Relaxed structures: Fm-3m Pt(110) on Pm-3m TiRu(110)

4 cells of Pt(110) on 3 of TiRu(110), with [1-10] along [1-11]; the film is strained by −4.7% and −4.7% in the plane and +9.2% along its normal. The learned potential PET-MAD placed the film on the substrate, for up to three pairs of terminations. DFT then relaxed up to 6 Å on each side of the interface, with the rest of the substrate held and the rest of the film rigid, and the same atoms of each slab alone.

The interface (Pt36Ru18Ti18), relaxed in r2SCAN+rVV10:
72
Lattice="3.0636 4.3326 0 -6.1272 4.3326 0 0 0 38.4" pbc="T T F"
Ti -3.058 2.167 6.692
Ti 0.006 2.167 6.692
Ti -3.058 6.499 6.692
Ru -4.587 4.33 6.859
Ru -1.523 4.33 6.859
Ru 1.541 4.33 6.859
Ti -6.123 4.332 8.821
Ti -3.059 4.332 8.821
Ti 0.004 4.332 8.821
Ru -1.529 2.165 8.887
Ru -4.593 6.498 8.887
Ru -1.529 6.498 8.887
Ti -0.002 2.166 11.032
Ti -3.065 6.498 11.032
Ti -0.002 6.498 11.032
Ru -4.594 4.332 11.058
Ru -1.531 4.332 11.058
Ru 1.533 4.332 11.058
Ru -1.536 2.175 13.175
Ti -3.063 4.332 13.216
Ti 0 4.343 13.205
Ru -4.591 6.489 13.175
Ru -1.531 6.498 13.19
Ti -3.062 8.654 13.205
Ti 0.001 2.166 15.325
Ru 1.533 4.332 15.284
Ti -3.075 2.176 15.407
Ru -4.594 4.346 15.364
Ru -1.532 4.318 15.364
Ti -3.05 6.488 15.409
Ru -1.584 2.061 17.374
Ru 1.588 2.272 17.375
Ti 0.011 0.129 17.517
Ti -0.008 4.205 17.516
Ru -1.53 6.499 17.486
Ti -3.064 4.329 17.822
Pt -1.494 3.379 19.61
Pt -4.624 5.287 19.611
Pt 0.047 5.542 19.58
Pt -3.102 7.458 19.58
Pt -0.776 1.085 21.046
Pt 0.785 3.25 21.047
Pt -3.847 3.259 21.152
Pt -2.27 5.408 21.152
Pt -1.5 3.228 22.598
Pt -4.617 5.441 22.597
Pt 0.02 5.407 22.625
Pt -3.073 7.594 22.625
Pt -0.773 1.093 24.137
Pt 0.784 3.243 24.137
Pt -3.829 3.258 24.126
Pt -2.288 5.411 24.126
Pt -1.526 3.252 25.658
Pt -4.59 5.418 25.658
Pt 0.005 5.418 25.658
Pt -3.058 7.584 25.658
Pt -0.761 1.085 27.182
Pt -3.824 3.252 27.182
Pt 0.771 3.252 27.182
Pt -2.292 5.418 27.182
Pt -1.527 3.252 28.721
Pt -4.591 5.418 28.721
Pt 0.005 5.418 28.721
Pt -3.059 7.584 28.721
Pt -0.76 1.082 30.278
Pt -3.824 3.248 30.278
Pt 0.772 3.248 30.278
Pt -2.292 5.415 30.278
Pt -1.525 3.247 31.676
Pt -4.589 5.413 31.676
Pt 0.007 5.413 31.676
Pt -3.057 7.58 31.676

The strained slab of Fm-3m Pt(110) alone (Pt36), relaxed in r2SCAN+rVV10:
36
Lattice="3.0636 4.3326 0 -6.1272 4.3326 0 0 0 25.6" pbc="T T F"
Pt -1.52 3.251 6.807
Pt -4.584 5.417 6.807
Pt 0.012 5.417 6.807
Pt -3.052 7.583 6.807
Pt -0.755 1.084 8.201
Pt -3.818 3.25 8.201
Pt 0.777 3.25 8.201
Pt -2.286 5.417 8.201
Pt -1.522 3.25 9.75
Pt -4.585 5.416 9.75
Pt 0.01 5.416 9.749
Pt -3.053 7.582 9.75
Pt -0.755 1.085 11.271
Pt -3.819 3.252 11.271
Pt 0.777 3.252 11.271
Pt -2.287 5.418 11.271
Pt -1.52 3.253 12.796
Pt -4.584 5.42 12.796
Pt 0.012 5.42 12.796
Pt -3.052 7.586 12.796
Pt -0.754 1.087 14.32
Pt -3.818 3.253 14.32
Pt 0.777 3.253 14.32
Pt -2.286 5.42 14.32
Pt -1.521 3.253 15.86
Pt -4.584 5.42 15.86
Pt 0.011 5.42 15.86
Pt -3.053 7.586 15.86
Pt -0.754 1.084 17.416
Pt -3.817 3.25 17.416
Pt 0.778 3.25 17.416
Pt -2.286 5.416 17.416
Pt -1.519 3.249 18.814
Pt -4.583 5.415 18.814
Pt 0.013 5.415 18.814
Pt -3.051 7.581 18.814
